Relaxed surfaces of InNbB2Mo (Cmcm)

Miller indices refer to the conventional cell with roughly a = 3.1 Å, b = 83.2 Å, c = 3.2 Å. A slab's termination, or an adsorbate's site, needn't be the most stable one. Unless it was free, the lattice is the bulk crystal's, which may come from another functional.

A (010) slab (12 B, 6 In, 6 Mo and 6 Nb atoms), relaxed in r2SCAN+rVV10:
30
Lattice="3.0989 0 0 0 3.2049 0 0 0 53.6032" pbc="T T F"
In 0 2.404 7.374
In 1.549 0.801 9.792
In 1.549 0.801 12.686
Nb 0 2.404 14.773
B 1.549 0.801 15.619
B 0 0.801 16.562
Mo 1.549 2.404 17.313
Nb 0 0.801 19.096
B 1.549 2.404 19.878
B 0 2.404 20.887
Mo 1.549 0.801 21.61
Nb 0 2.404 23.42
B 1.549 0.801 24.208
B 0 0.801 25.198
Mo 1.549 2.404 25.916
Mo 0 0.801 27.687
B 1.549 2.404 28.406
B 0 2.404 29.395
Nb 1.549 0.801 30.183
Mo 0 2.404 31.993
B 1.549 0.801 32.717
B 0 0.801 33.725
Nb 1.549 2.404 34.507
Mo 0 0.801 36.29
B 1.549 2.404 37.041
B 0 2.404 37.984
Nb 1.549 0.801 38.83
In 0 2.404 40.917
In 0 2.404 43.811
In 1.549 0.801 46.229

A (191) slab (60 B, 30 In, 30 Mo and 30 Nb atoms), relaxed in r2SCAN+rVV10:
150
Lattice="4.4582 0 0 0.7773 42.8235 0 0 0 26.0346" pbc="T T F"
In 4.335 6.624 7.209
In 2.057 8.844 7.902
In 2.206 11.792 8.229
B 3.19 15.969 8.276
B 2.028 20.411 8.266
B 0.857 24.835 8.351
B 4.153 29.082 8.379
B 2.991 33.422 8.448
B 1.849 37.555 8.446
Mo 0.93 16.568 8.529
Mo 4.263 20.99 8.545
Nb 1.902 29.755 8.543
B 0.984 19.025 8.561
B 4.27 23.442 8.616
Nb 0.746 34.081 8.578
Nb 4.026 38.385 8.631
Mo 3.093 25.402 8.675
Nb 4.29 13.912 8.798
Nb 3.202 18.346 8.785
Nb 2.031 22.757 8.847
B 2.121 14.742 8.942
B 3.076 27.786 8.892
Mo 0.851 27.114 9.028
B 1.925 32.131 9.011
In 1.876 40.453 9.025
Mo 4.153 31.465 9.106
B 0.727 36.456 9.104
Mo 2.973 35.764 9.16
In 2.118 5.795 9.293
In 1.016 0.646 9.566
In 3.25 2.778 9.79
In 4.316 8.324 9.967
B 1.013 15.289 10.34
In 4.445 11.266 10.37
B 4.296 19.756 10.372
B 3.117 24.157 10.456
B 1.976 28.466 10.484
B 0.82 32.835 10.539
Mo 3.224 16.031 10.564
Mo 2.068 20.423 10.58
B 4.117 37.166 10.568
Mo 0.879 24.806 10.678
Nb 4.189 29.171 10.721
Nb 3.04 33.54 10.781
Nb 1.888 37.946 10.782
Nb 2.184 13.307 10.904
Nb 1.012 17.752 10.915
Nb 4.295 22.148 10.972
B 4.394 14.078 11.138
B 3.238 18.48 11.127
Mo 3.107 26.505 11.065
B 2.061 22.882 11.196
Mo 1.96 30.874 11.164
Mo 0.808 35.236 11.201
In 4.134 39.97 11.208
B 0.895 27.186 11.289
In 4.42 5.34 11.448
B 4.197 31.56 11.365
B 3.047 35.971 11.423
In 3.316 0.048 11.827
In 2.161 7.789 12.013
In 1.093 2.378 12.319
B 3.306 14.71 12.478
B 2.147 19.162 12.522
In 2.239 10.708 12.58
B 0.975 23.547 12.59
Mo 1.063 15.447 12.661
Mo 4.363 19.847 12.696
B 4.273 27.835 12.662
B 3.112 32.237 12.733
B 1.953 36.599 12.733
Mo 3.195 24.229 12.757
Nb 2.036 28.571 12.865
Nb 0.873 32.966 12.926
Nb 4.175 37.421 12.948
Nb 4.47 12.704 13.087
Nb 3.313 17.159 13.109
Nb 2.15 21.554 13.17
B 2.233 13.526 13.302
B 1.074 17.888 13.302
Mo 0.991 25.896 13.277
Mo 4.281 30.278 13.338
B 4.371 22.29 13.373
B 3.211 26.578 13.445
Mo 3.123 34.678 13.373
B 2.039 30.963 13.513
In 1.947 39.417 13.454
B 0.88 35.415 13.556
In 2.316 4.924 13.715
In 2.025 42.336 14.022
In 4.551 7.253 14.207
In 3.447 1.961 14.586
B 1.139 14.154 14.612
B 4.447 18.565 14.669
B 3.292 22.939 14.746
In 4.511 10.155 14.826
Mo 3.378 14.889 14.833
B 2.125 27.243 14.838
Mo 2.226 19.251 14.87
B 0.948 31.645 14.907
B 4.25 36.047 14.896
Mo 1.079 23.62 14.969
Nb 4.349 27.978 15.063
Nb 3.175 32.374 15.119
Nb 2.002 36.818 15.13
Nb 2.298 12.179 15.252
Nb 1.146 16.585 15.253
Nb 4.456 20.954 15.314
Mo 3.307 25.319 15.356
B 4.527 12.959 15.466
B 3.366 17.29 15.496
Mo 2.118 29.702 15.455
Mo 0.962 34.094 15.47
B 2.21 21.659 15.551
B 1.069 25.968 15.578
B 4.348 30.369 15.663
B 3.173 34.836 15.695
In 4.199 38.859 15.665
In 4.328 41.802 16.068
In 0.159 4.524 16.245
In 2.393 6.656 16.469
In 1.291 1.507 16.741
B 3.459 13.669 16.931
Mo 1.214 14.361 16.874
Mo 4.491 18.66 16.929
In 2.311 9.672 17.009
B 2.261 17.995 17.024
Mo 3.335 23.011 17.007
B 1.11 22.339 17.142
B 2.065 35.383 17.093
Nb 2.155 27.368 17.188
Nb 0.984 31.779 17.249
Nb 4.355 36.213 17.237
Nb 4.618 11.74 17.403
Mo 1.094 24.723 17.359
B 4.374 26.683 17.419
Nb 3.44 16.044 17.457
Nb 2.284 20.37 17.492
Mo 4.382 29.135 17.49
B 3.202 31.1 17.473
Mo 3.256 33.557 17.506
B 2.337 12.57 17.589
B 1.195 16.704 17.587
B 4.491 21.043 17.656
B 3.329 25.29 17.684
B 2.158 29.714 17.768
B 0.996 34.156 17.759
In 1.98 38.333 17.806
In 2.129 41.281 18.132
In 3.532 0.677 18.825

A (1 11 1) slab (60 B, 30 In, 30 Mo and 30 Nb atoms), relaxed in r2SCAN+rVV10 with the first 72 atoms held:
150
Lattice="4.4582 0 0 -1.5268 43.3992 0 0 0 27.8782" pbc="T T F"
Nb 1.981 15.194 11.612
B 0.679 34.945 11.619
In -0.173 7.481 11.664
Nb -0.398 31.232 11.688
Nb 0.829 19.655 11.764
Nb 2.908 35.694 11.84
B -0.473 39.346 11.753
In 0.979 4.47 11.939
B -0.248 16.004 11.851
Nb -0.323 24.118 11.916
B 3.058 20.404 11.984
Nb 1.756 40.155 11.992
B 1.906 24.874 12.139
Mo 2.983 28.524 12.052
Mo 1.831 32.969 12.199
In 2.056 9.774 12.339
B 0.754 29.213 12.255
Mo 0.679 37.405 12.343
B -0.398 33.663 12.403
B 2.908 38.127 12.556
In -0.473 42.145 12.577
In 2.056 12.575 13.164
B 3.133 16.594 13.185
B 1.981 21.058 13.338
In 1.053 1.548 13.402
Mo 0.904 17.316 13.398
Mo -0.248 21.752 13.542
B 0.829 25.508 13.486
B -0.323 29.847 13.602
Nb -0.173 14.565 13.749
Mo 3.058 26.197 13.689
In 2.131 6.852 13.802
Nb 1.906 30.603 13.825
B 2.983 34.316 13.757
Nb 3.133 19.026 13.901
B 1.831 38.717 13.89
B 2.056 15.375 13.988
Nb 0.754 35.065 13.977
In 3.283 3.841 14.077
B 0.904 19.775 14.122
Nb 1.981 23.489 14.053
Nb -0.398 39.526 14.129
Mo 0.829 27.895 14.189
B -0.248 24.245 14.276
Mo -0.323 32.34 14.336
B 3.058 28.584 14.392
In -0.099 9.145 14.476
B 1.906 33.034 14.54
Mo 2.983 36.776 14.48
B 0.754 37.498 14.693
In 1.831 41.516 14.714
In -0.099 11.946 15.301
B 0.979 15.965 15.323
In 3.358 0.919 15.539
Mo 3.208 16.687 15.535
B -0.173 20.429 15.475
B 3.133 24.879 15.624
Mo 2.056 21.123 15.679
B 1.981 29.218 15.739
Mo 0.904 25.568 15.826
In -0.024 6.223 15.939
Nb 2.131 13.936 15.887
B 0.829 33.687 15.894
Nb 0.979 18.397 16.038
Nb -0.248 29.974 15.962
B -0.323 38.088 16.028
B -0.099 14.746 16.125
Nb 3.058 34.436 16.114
In 1.128 3.212 16.214
Nb -0.173 22.86 16.191
B 3.208 19.146 16.259
Nb 1.906 38.897 16.266
In -0.24 8.84 7.411
In 1.994 11.009 8.269
In 1.975 13.891 8.833
B 3.003 17.986 9.045
B 1.857 22.429 9.161
Mo 0.751 18.571 9.323
B 0.706 26.879 9.31
B 0.801 21.039 9.447
B -0.436 31.175 9.363
In 2.03 8.004 9.546
Nb -0.352 15.916 9.504
Mo -0.364 23.005 9.454
B 2.859 35.597 9.521
Nb 3.022 20.342 9.633
B -0.352 25.485 9.599
Mo 2.943 27.451 9.639
Nb 1.772 31.871 9.566
B 1.938 16.726 9.664
Nb 0.613 36.268 9.693
B 1.727 39.8 9.659
Nb 1.868 24.77 9.782
B 2.931 29.87 9.868
Nb -0.569 40.649 9.899
Mo 0.707 29.175 9.994
B 1.791 34.284 10.045
Mo -0.438 33.608 10.143
B 0.593 38.672 10.246
In -0.212 10.401 10.278
Mo 2.838 37.978 10.299
In 1.744 42.737 10.366
In -0.23 13.228 10.957
B 0.839 17.224 11.084
In 3.197 2.38 11.173
B -0.323 21.708 11.237
Mo 3.047 17.962 11.328
B 2.979 26.151 11.382
Mo 1.906 22.385 11.461
B 1.85 30.509 11.451
Mo 0.734 26.815 11.617
Mo 3.152 27.277 16.261
B 2.036 23.583 16.427
Mo 1.981 31.707 16.417
B 0.907 27.941 16.497
Mo 0.839 36.13 16.55
B -0.248 32.384 16.641
In 2.216 8.313 16.706
B 3.047 36.868 16.794
In -0.342 40.864 16.922
In 2.142 11.355 17.512
In 1.167 0.291 17.6
B 3.293 15.42 17.632
Mo 1.048 16.114 17.579
Mo -0.134 20.484 17.735
B 2.095 19.808 17.833
Mo 3.179 24.916 17.884
Nb -0.003 13.443 17.98
B 0.955 24.222 18.01
Nb 2.018 29.322 18.096
B 2.159 14.292 18.219
Nb 3.273 17.824 18.185
Mo 0.943 26.641 18.24
Nb 0.864 33.75 18.245
B 1.949 37.366 18.214
In 3.383 2.689 18.332
Nb 2.115 22.221 18.312
B -0.22 28.607 18.279
B 1.027 18.495 18.357
Mo -0.208 31.087 18.424
B 3.085 33.053 18.431
Nb -0.22 38.176 18.375
B -0.136 22.917 18.515
B 3.18 27.213 18.568
Mo 3.135 35.521 18.555
B 2.029 31.663 18.717
B 0.884 36.105 18.834
In 1.911 40.201 19.045
In 1.893 43.083 19.609
In 1.195 1.853 20.468

A (1 13 1) slab (60 B, 30 In, 30 Mo and 30 Nb atoms), relaxed in r2SCAN+rVV10 with the first 88 atoms held:
150
Lattice="4.4582 0 0 0.6274 44.08 0 0 0 29.6381" pbc="T T F"
Mo 2.908 20.399 11.703
B 3.985 24.138 11.824
Nb 1.831 17.634 11.92
B 4.912 41.225 11.87
In 0.904 1.158 12.087
Mo 1.756 24.822 12.062
B 4.06 18.431 12.198
B 2.833 28.576 12.188
Nb 0.679 22.082 12.288
In 1.906 12.185 12.384
Mo 0.604 29.254 12.424
B 2.908 22.82 12.545
B 1.681 32.904 12.514
Nb 3.985 26.532 12.657
Nb 3.91 33.649 12.773
B 1.756 27.277 12.916
B 4.987 37.361 12.885
In 0.904 3.916 13.046
Mo 2.833 30.927 13.006
Nb 2.758 38.099 13.142
B 0.604 31.605 13.242
B 3.835 41.75 13.232
In 1.906 14.943 13.343
Mo 1.681 35.359 13.368
Nb 1.606 42.547 13.509
B 2.983 18.956 13.559
B 3.91 36.043 13.606
In 1.981 9.195 13.703
Mo 4.987 39.782 13.727
In 3.133 6.174 13.831
Mo 0.754 19.667 13.807
B 1.831 23.407 13.928
Nb 4.135 16.902 14.024
B 2.758 40.494 13.974
In 3.208 0.426 14.191
Mo 4.06 24.09 14.166
B 1.906 17.699 14.302
B 0.679 27.844 14.292
Nb 2.983 21.35 14.392
In 4.21 11.453 14.488
Mo 2.908 28.523 14.528
B 0.754 22.088 14.649
B 3.985 32.172 14.618
Nb 1.831 25.8 14.761
Nb 1.756 32.917 14.877
B 4.06 26.545 15.02
B 2.833 36.629 14.989
Mo 0.679 30.195 15.11
In 3.208 3.185 15.15
Nb 0.604 37.367 15.246
B 2.908 30.873 15.346
B 1.681 41.018 15.336
In 4.21 14.211 15.447
Mo 3.985 34.627 15.472
Nb 3.91 41.815 15.614
B 0.829 18.224 15.664
B 1.756 35.311 15.71
In 4.285 8.463 15.807
Mo 2.833 39.051 15.831
In 0.979 5.443 15.936
Mo 3.058 18.935 15.911
B 4.135 22.675 16.032
Nb 1.981 16.17 16.129
B 0.604 39.762 16.079
Mo 1.906 23.358 16.27
In 1.681 43.774 16.295
B 4.21 16.967 16.406
B 2.983 27.112 16.396
Nb 0.829 20.618 16.497
In 2.056 10.721 16.592
Mo 0.754 27.791 16.632
B 1.831 31.44 16.722
B 3.058 21.356 16.753
Nb 4.135 25.068 16.865
Nb 4.06 32.185 16.981
B 1.906 25.813 17.124
B 0.679 35.898 17.093
Mo 2.983 29.463 17.214
In 1.053 2.453 17.254
Nb 2.908 36.635 17.35
B 3.985 40.286 17.44
B 0.754 30.141 17.45
In 2.056 13.479 17.551
Mo 1.831 33.896 17.576
Nb 1.756 41.083 17.718
B 3.133 17.492 17.768
B 4.06 34.579 17.814
Mo 0.679 38.319 17.935
In 4.073 11.501 7.465
In 1.849 13.614 8.382
In 1.819 16.462 9.088
B 2.854 20.536 9.447
In 1.891 10.571 9.559
Nb 3.968 18.45 9.836
Mo 0.607 21.106 9.771
B 1.708 24.972 9.792
B 1.788 19.244 10.017
B 0.647 23.571 10.041
Mo 3.946 25.539 10.12
Nb 2.868 22.859 10.174
B 0.559 29.419 10.152
In 4.105 12.903 10.392
B 3.954 28.014 10.405
Nb 1.717 27.28 10.539
Mo 2.797 29.98 10.52
B 3.867 33.713 10.452
Nb 1.621 34.393 10.699
B 2.714 38.13 10.824
B 2.78 32.379 10.879
Mo 0.555 31.681 10.971
Nb 4.924 38.807 11.038
In 4.076 15.7 11.17
B 1.564 42.302 11.163
Mo 3.867 36.11 11.344
B 1.634 36.795 11.277
B 0.696 19.685 11.477
Nb 3.718 43.153 11.45
In 4.165 9.828 11.599
Mo 2.687 40.454 11.733
Mo 0.899 18.263 17.905
In 3.252 4.809 18.039
Nb 4.327 15.565 18.188
B 2.891 39.032 18.161
Mo 4.177 22.608 18.294
B 1.953 21.922 18.361
B 2.023 16.415 18.475
In 3.969 43.018 18.468
Nb 3.121 19.911 18.6
Mo 3.031 27.036 18.667
B 0.873 20.587 18.814
B 0.806 26.339 18.759
Nb 1.965 24.324 18.94
Mo 0.789 28.737 19.118
Nb 1.869 31.437 19.099
In 3.312 1.734 19.246
B 4.177 25.004 19.186
B 4.091 30.703 19.233
B 3.028 29.298 19.486
Mo 4.099 33.178 19.518
Nb 0.719 35.859 19.464
B 2.939 35.146 19.597
B 1.798 39.473 19.621
B 1.879 33.746 19.846
Nb 4.077 40.268 19.802
Mo 2.979 37.611 19.867
In 1.068 4.067 20.079
B 0.732 38.181 20.191
In 1.767 42.255 20.55
In 1.11 1.023 21.256
In 3.345 3.136 22.173

A (131) slab (60 B, 30 In, 30 Mo and 30 Nb atoms), relaxed in r2SCAN+rVV10:
150
Lattice="4.4582 0 0 -1.227 41.7674 0 0 0 25.4687" pbc="T T F"
B 0.296 24.045 7.423
B 1.454 11.392 7.523
Nb 2.51 24.762 7.467
Mo 3.657 12.032 7.705
Nb 1.455 13.785 7.662
B 3.696 14.481 7.721
B 2.512 27.135 7.675
In 2.702 1.966 7.771
Mo 0.288 26.484 7.786
In 0.451 4.236 8.103
In 0.453 7.279 8.186
B 1.449 19.883 8.19
B 3.676 22.874 8.182
B 0.317 32.347 8.18
Nb 2.491 33.205 8.252
In 0.349 35.335 8.265
Nb 2.571 9.472 8.407
B 0.388 10.301 8.412
Mo 3.684 20.496 8.407
Mo 1.448 22.245 8.442
B 1.467 28.285 8.527
In 0.193 38.44 8.494
In 2.417 40.7 8.529
B 2.639 15.539 8.665
B 0.412 18.583 8.786
Nb -0.779 28.873 8.887
Mo 0.396 16.094 9.006
B -0.802 31.332 8.973
Nb 2.617 17.945 9.064
Mo 1.44 30.697 9.152
B 2.573 23.85 9.615
B 3.744 11.073 9.711
Nb 0.334 24.594 9.699
Mo 1.501 11.845 9.784
Nb 3.741 13.574 9.885
B 1.521 14.325 9.92
Mo 2.567 26.335 9.87
B 0.34 27.052 9.922
In 0.481 1.62 10.1
In 2.693 4.132 10.282
B 2.585 32.287 10.335
In 2.711 7.139 10.397
B 3.727 19.592 10.387
Nb 0.346 33.112 10.417
Mo 1.481 20.285 10.482
In 2.599 35.183 10.521
Nb 0.458 9.222 10.594
Mo 3.704 22.034 10.556
B 1.489 22.736 10.646
B 2.665 10.018 10.698
In 2.532 38.117 10.788
B -0.724 27.991 11.05
In 0.348 40.486 10.99
B 0.446 15.253 11.104
Nb 1.502 28.73 11.117
Mo 2.664 15.953 11.167
Nb 0.437 17.735 11.284
Mo -0.728 30.507 11.284
B 2.668 18.493 11.352
B 1.514 31.259 11.356
B 1.58 10.877 11.907
B 0.412 23.635 11.874
Nb 2.633 24.398 11.928
Mo 3.799 11.634 11.966
Nb 1.576 13.393 12.112
Mo 0.404 26.164 12.073
B 2.645 26.867 12.134
B 3.814 14.147 12.173
In 2.739 1.508 12.286
In 0.505 4.031 12.427
B 1.582 19.397 12.593
Mo 3.806 20.104 12.647
B 0.422 32.092 12.551
Nb 2.639 32.944 12.629
In 0.515 6.95 12.679
Nb 2.746 9.002 12.84
Mo 1.58 21.842 12.822
In 0.412 34.995 12.79
B 0.505 9.854 12.918
B -0.655 22.548 12.875
In 0.422 37.915 13.042
In 2.646 40.438 13.182
B 2.741 15.078 13.335
B 1.571 27.799 13.295
Mo 0.523 15.782 13.396
Nb -0.649 28.553 13.356
Nb 2.752 17.548 13.541
Mo 1.587 30.312 13.503
B 0.515 18.311 13.595
B -0.653 31.068 13.562
B 3.871 10.687 14.113
B 2.717 23.453 14.116
Mo 1.655 11.439 14.185
Nb 0.49 24.211 14.185
Mo 2.722 25.993 14.302
Nb 3.883 13.216 14.352
B 1.651 13.955 14.419
B 0.481 26.693 14.365
In 0.579 1.46 14.479
In 2.853 3.829 14.681
B -0.562 19.21 14.822
B 2.72 31.928 14.77
In 2.786 6.763 14.947
Mo 1.681 19.911 14.913
Nb 0.47 32.724 14.874
Mo -0.554 21.661 14.987
Nb 0.581 8.834 15.052
B 2.8 9.658 15.134
B 1.658 22.353 15.082
In 2.675 34.807 15.072
In 2.692 37.814 15.187
In 0.446 40.326 15.368
B 0.587 14.894 15.547
B -0.594 27.621 15.548
Mo 2.819 15.611 15.599
Nb 1.645 28.372 15.584
Mo -0.573 30.101 15.685
Nb 0.593 17.352 15.769
B 1.641 30.873 15.757
B 2.812 18.096 15.854
Mo 3.945 11.249 16.317
Nb 2.768 24.001 16.405
B 1.729 10.613 16.496
Mo 0.531 25.852 16.463
Nb 1.706 13.072 16.582
B 0.515 23.363 16.682
B 2.747 26.407 16.804
In 2.968 1.246 16.939
B 3.918 13.661 16.942
In 0.735 3.505 16.975
Mo -0.521 19.701 17.027
Mo 1.701 21.45 17.062
B 0.539 31.645 17.056
Nb 2.814 32.473 17.062
In 0.579 6.611 17.204
Nb 2.895 8.741 17.217
B 0.61 9.598 17.288
B 1.71 19.071 17.287
B -0.521 22.063 17.279
In 0.474 34.666 17.283
In 0.476 37.71 17.366
Mo 0.639 15.462 17.683
B 1.689 27.465 17.748
In 2.683 39.979 17.698
B 2.873 14.811 17.794
Nb -0.528 28.161 17.807
Mo 1.728 29.914 17.763
B -0.527 30.553 17.945
Nb 2.875 17.184 18.002
B 0.631 17.901 18.046

A (151) slab (60 B, 30 In, 30 Mo and 30 Nb atoms), relaxed in r2SCAN+rVV10 with the first 54 atoms held:
150
Lattice="4.4582 0 0 0.9272 42.0044 0 0 0 25.7135" pbc="T T F"
Nb 4.659 25.386 10.831
Nb 0.276 9.821 10.996
B 2.505 10.657 11.108
Mo 2.43 27.181 11.071
B 4.659 27.898 11.167
B 3.582 20.299 11.274
Mo 1.353 21.011 11.369
Mo 3.582 22.766 11.604
B 1.353 23.478 11.699
B 4.734 15.879 11.806
Mo 2.505 16.596 11.902
B 2.43 33.12 11.865
Nb 4.659 33.956 11.977
Nb 4.734 18.39 12.142
In 2.58 2.205 12.225
B 2.505 19.172 12.247
B 1.428 11.444 12.337
In 2.43 36.012 12.252
Mo 3.657 12.19 12.437
B 3.582 28.75 12.404
In 0.351 4.575 12.542
Nb 1.353 29.524 12.508
In 2.43 38.907 12.639
Nb 1.428 13.957 12.673
Mo 3.582 31.291 12.744
B 3.657 14.731 12.777
B 1.353 32.038 12.844
In 0.351 7.469 12.929
B 4.734 24.309 12.934
Nb 2.505 25.091 13.039
In 4.659 41.276 12.956
Nb 2.58 9.525 13.204
B 0.351 10.362 13.316
Mo 4.734 26.886 13.279
B 2.505 27.603 13.375
B 1.428 20.004 13.482
Mo 3.657 20.716 13.577
Mo 1.428 22.47 13.812
B 3.657 23.182 13.907
B 2.58 15.583 14.014
Mo 4.809 16.3 14.11
B 4.734 32.824 14.073
Nb 2.505 33.661 14.185
In 0.426 1.91 14.433
Nb 2.58 18.095 14.35
B 3.732 11.148 14.545
B 4.809 18.877 14.455
In 4.734 35.717 14.46
Mo 1.503 11.895 14.645
B 1.428 28.455 14.613
In 2.655 4.279 14.75
Nb 3.657 29.229 14.716
In 4.734 38.611 14.847
Nb 3.732 13.662 14.881
B 4.614 16.619 7.429
B 2.324 33.489 7.506
Nb 4.493 34.348 7.593
In 2.534 2.837 7.673
Mo 2.386 17.239 7.674
Nb 4.607 19.006 7.742
In 2.341 36.472 7.692
B 3.559 15.292 7.941
B 2.389 19.738 7.859
B 1.301 12.196 8.03
B 3.46 29.34 8.03
In 0.284 5.035 8.107
Nb 1.215 30.027 8.081
In 2.19 39.572 8.107
Mo 3.511 12.814 8.206
Nb 1.328 14.628 8.231
B 1.198 32.471 8.277
In 4.415 41.822 8.278
Mo 3.444 31.792 8.43
In 0.29 8.053 8.468
B 4.615 24.952 8.542
Nb 2.373 25.666 8.636
Nb 2.405 10.208 8.796
B 4.695 11.04 8.839
B 2.393 28.124 8.75
B 1.305 20.718 8.863
Mo 4.621 27.476 8.944
Mo 3.528 21.267 9.24
B 3.535 23.731 9.254
Mo 1.304 23.096 9.471
B 2.427 16.215 9.63
B 4.586 33.369 9.649
Mo 4.662 16.927 9.733
Nb 2.356 34.181 9.766
Nb 2.428 18.675 9.941
In 4.604 36.244 9.942
In 0.304 2.392 10.006
B 4.674 19.457 10.027
B 3.594 11.753 10.159
B 1.291 29.035 10.174
In 2.524 4.821 10.324
Mo 1.348 12.517 10.29
Nb 3.511 29.79 10.318
Nb 3.59 14.284 10.415
In 4.534 39.172 10.373
B 1.358 15.037 10.539
Mo 1.281 31.542 10.528
B 3.518 32.306 10.647
In 2.537 7.779 10.662
B 2.452 24.625 10.715
In 2.354 41.527 10.73
Mo 1.44 30.975 14.889
B 1.488 14.427 15.006
B 3.649 31.742 15.019
In 2.638 7.211 15.224
B 2.581 24.033 15.169
In 2.492 41.053 15.163
Nb 4.808 24.799 15.289
Nb 0.43 9.274 15.417
Mo 2.578 26.584 15.431
B 2.658 10.086 15.533
B 4.81 27.286 15.552
B 3.733 19.703 15.656
Mo 1.522 20.443 15.75
Mo 3.755 22.159 15.98
B 1.519 22.873 16.076
Mo 2.621 15.968 16.249
B 2.551 32.458 16.34
B 0.386 15.343 16.442
Nb 4.84 33.298 16.37
Nb 0.398 17.813 16.562
In 2.515 35.453 16.679
Mo 3.795 11.661 16.753
In 2.814 1.627 16.874
B 1.586 10.984 16.907
Nb 1.462 28.887 16.929
In 0.563 3.876 17.04
B 2.611 18.404 16.958
Mo 3.738 30.688 16.961
Nb 1.569 13.433 17.107
B 1.48 31.314 17.145
In 2.516 38.453 17.079
B 3.779 14.12 17.163
B 3.68 28.228 17.217
In 0.436 6.969 17.474
Nb 2.608 24.48 17.469
Mo 4.846 26.285 17.521
In 4.731 40.623 17.5
Nb 2.748 9.1 17.584
B 0.46 9.963 17.673
B 2.626 26.899 17.715
Mo 3.783 20.189 17.793
B 4.832 23.828 17.794
B 1.561 19.507 17.869
Mo 1.547 21.864 18.021
B 3.785 22.497 18.285

A (171) slab (60 B, 30 In, 30 Mo and 30 Nb atoms), relaxed in r2SCAN+rVV10 with the first 58 atoms held:
150
Lattice="4.4582 0 0 -1.3769 42.3574 0 0 0 25.777" pbc="T T F"
Mo 0.051 18.127 10.838
In 2.355 6.089 10.85
Mo 1.128 24.304 10.862
In 1.278 0.772 10.987
B 3.432 12.96 11.004
B 3.358 25.011 10.994
Mo 1.203 13.7 11.142
Nb 2.28 19.907 11.171
B 0.051 20.682 11.317
In 2.355 8.959 11.388
Nb 3.432 15.452 11.47
B 1.203 16.219 11.614
B -0.024 34.631 11.662
Nb 0.126 10.998 11.769
Nb 2.205 35.46 11.818
B 2.355 11.828 11.925
B 1.128 30.239 11.973
Nb 3.358 31.007 12.117
In -0.024 37.499 12.2
B 2.28 25.777 12.271
Nb 0.051 26.552 12.416
Mo 1.128 32.759 12.445
In 2.43 3.329 12.6
B 3.432 21.448 12.593
B 3.358 33.499 12.584
Mo 1.203 22.154 12.726
Mo 2.28 28.332 12.749
In -0.024 40.369 12.737
B 0.126 17.006 12.895
B 0.051 29.043 12.882
In 0.201 5.679 13.04
Mo 2.355 17.717 13.028
Mo 3.432 23.894 13.051
In 3.582 0.362 13.177
B 1.278 12.55 13.193
B 1.203 24.6 13.184
Mo 3.507 13.29 13.332
Nb 0.126 19.497 13.361
B 2.355 20.272 13.506
In 0.201 8.549 13.577
Nb 1.278 15.042 13.66
B 3.507 15.809 13.804
B 2.28 34.22 13.852
Nb 2.43 10.588 13.959
Nb 0.051 35.05 14.007
B 0.201 11.418 14.115
B 3.432 29.829 14.163
Nb 1.203 30.597 14.307
In 2.28 37.089 14.389
B 0.126 25.366 14.46
Nb 2.355 26.141 14.606
Mo -1.026 32.349 14.635
In 0.276 2.919 14.789
B 1.278 21.038 14.783
B 1.203 33.089 14.773
Mo 3.507 21.744 14.915
Mo 0.126 27.921 14.939
In 2.28 39.959 14.927
Nb -0.013 11.912 7.602
B 1.015 31.068 7.618
B 2.261 12.753 7.67
Nb 3.229 31.779 7.74
B 2.167 26.669 7.937
In 2.339 4.361 8.036
Nb -0.085 27.377 8.053
In -0.356 41.76 8.118
Mo 0.969 33.468 8.246
B 3.228 34.14 8.231
B 3.309 22.398 8.298
B -0.061 29.818 8.268
Mo 2.165 29.15 8.446
In -0.112 38.82 8.428
In 3.211 1.435 8.523
B -0.002 17.954 8.573
Mo 1.092 22.996 8.571
B 1.076 25.424 8.569
In 0.083 6.431 8.673
B 1.158 13.599 8.664
B 2.254 21.037 8.718
Mo 2.229 18.558 8.815
Mo 3.306 24.749 8.754
Mo 3.394 14.112 9.04
Nb 0.016 20.348 8.978
In 0.065 9.391 9.082
B 3.398 16.62 9.116
Nb 1.149 15.939 9.271
B 2.155 34.973 9.359
Nb 2.266 11.425 9.554
Nb -0.107 35.767 9.597
B 0.048 12.264 9.775
B 3.295 30.644 9.761
Nb 1.058 31.397 9.932
In 2.126 37.766 9.973
B -0.008 26.219 10.071
Nb 2.205 26.975 10.255
Mo 3.28 33.111 10.294
In 0.155 3.693 10.371
B 1.123 21.878 10.437
B 1.07 33.88 10.433
In 2.079 40.813 10.379
Mo -0.029 28.734 10.543
Mo 3.338 22.556 10.603
B 2.295 17.426 10.719
B 2.213 29.443 10.684
B 2.423 16.605 15.093
B 2.341 28.623 15.058
Mo 0.206 17.314 15.233
Mo 1.298 23.493 15.174
B 3.565 12.169 15.344
B 3.513 24.17 15.34
In 1.4 -0.002 15.406
In 2.557 5.236 15.398
Mo 1.356 12.937 15.483
Nb 2.431 19.073 15.522
B 0.186 19.829 15.706
In 2.51 8.282 15.804
Nb 3.578 14.651 15.845
B 1.341 15.404 16.016
B 0.129 33.785 16.002
Nb 0.284 10.282 16.179
Nb 2.37 34.623 16.223
B 2.48 11.076 16.418
Nb -0.971 30.109 16.506
B 1.238 29.428 16.661
Mo 1.242 31.937 16.737
In 0.113 36.657 16.695
Nb 0.162 25.701 16.799
Mo 1.33 21.299 17.023
Mo 2.407 27.49 16.962
B 2.382 25.011 17.058
B -0.98 32.45 17.113
In 0.095 39.617 17.104
B 3.56 20.624 17.208
Mo 3.544 23.052 17.206
B 0.18 28.094 17.204
In 2.802 2.256 17.254
In 0.29 7.229 17.348
Mo 2.471 16.898 17.331
B 1.408 11.909 17.546
Mo 3.667 12.581 17.531
B 0.238 16.23 17.509
B 1.327 23.65 17.478
In 0.533 4.289 17.659
Nb 0.262 18.672 17.723
In 2.297 41.687 17.741
B 2.469 19.379 17.84
Nb 1.407 14.27 18.037
B 2.375 33.296 18.107
B 3.621 14.98 18.159
Nb 0.191 34.136 18.175
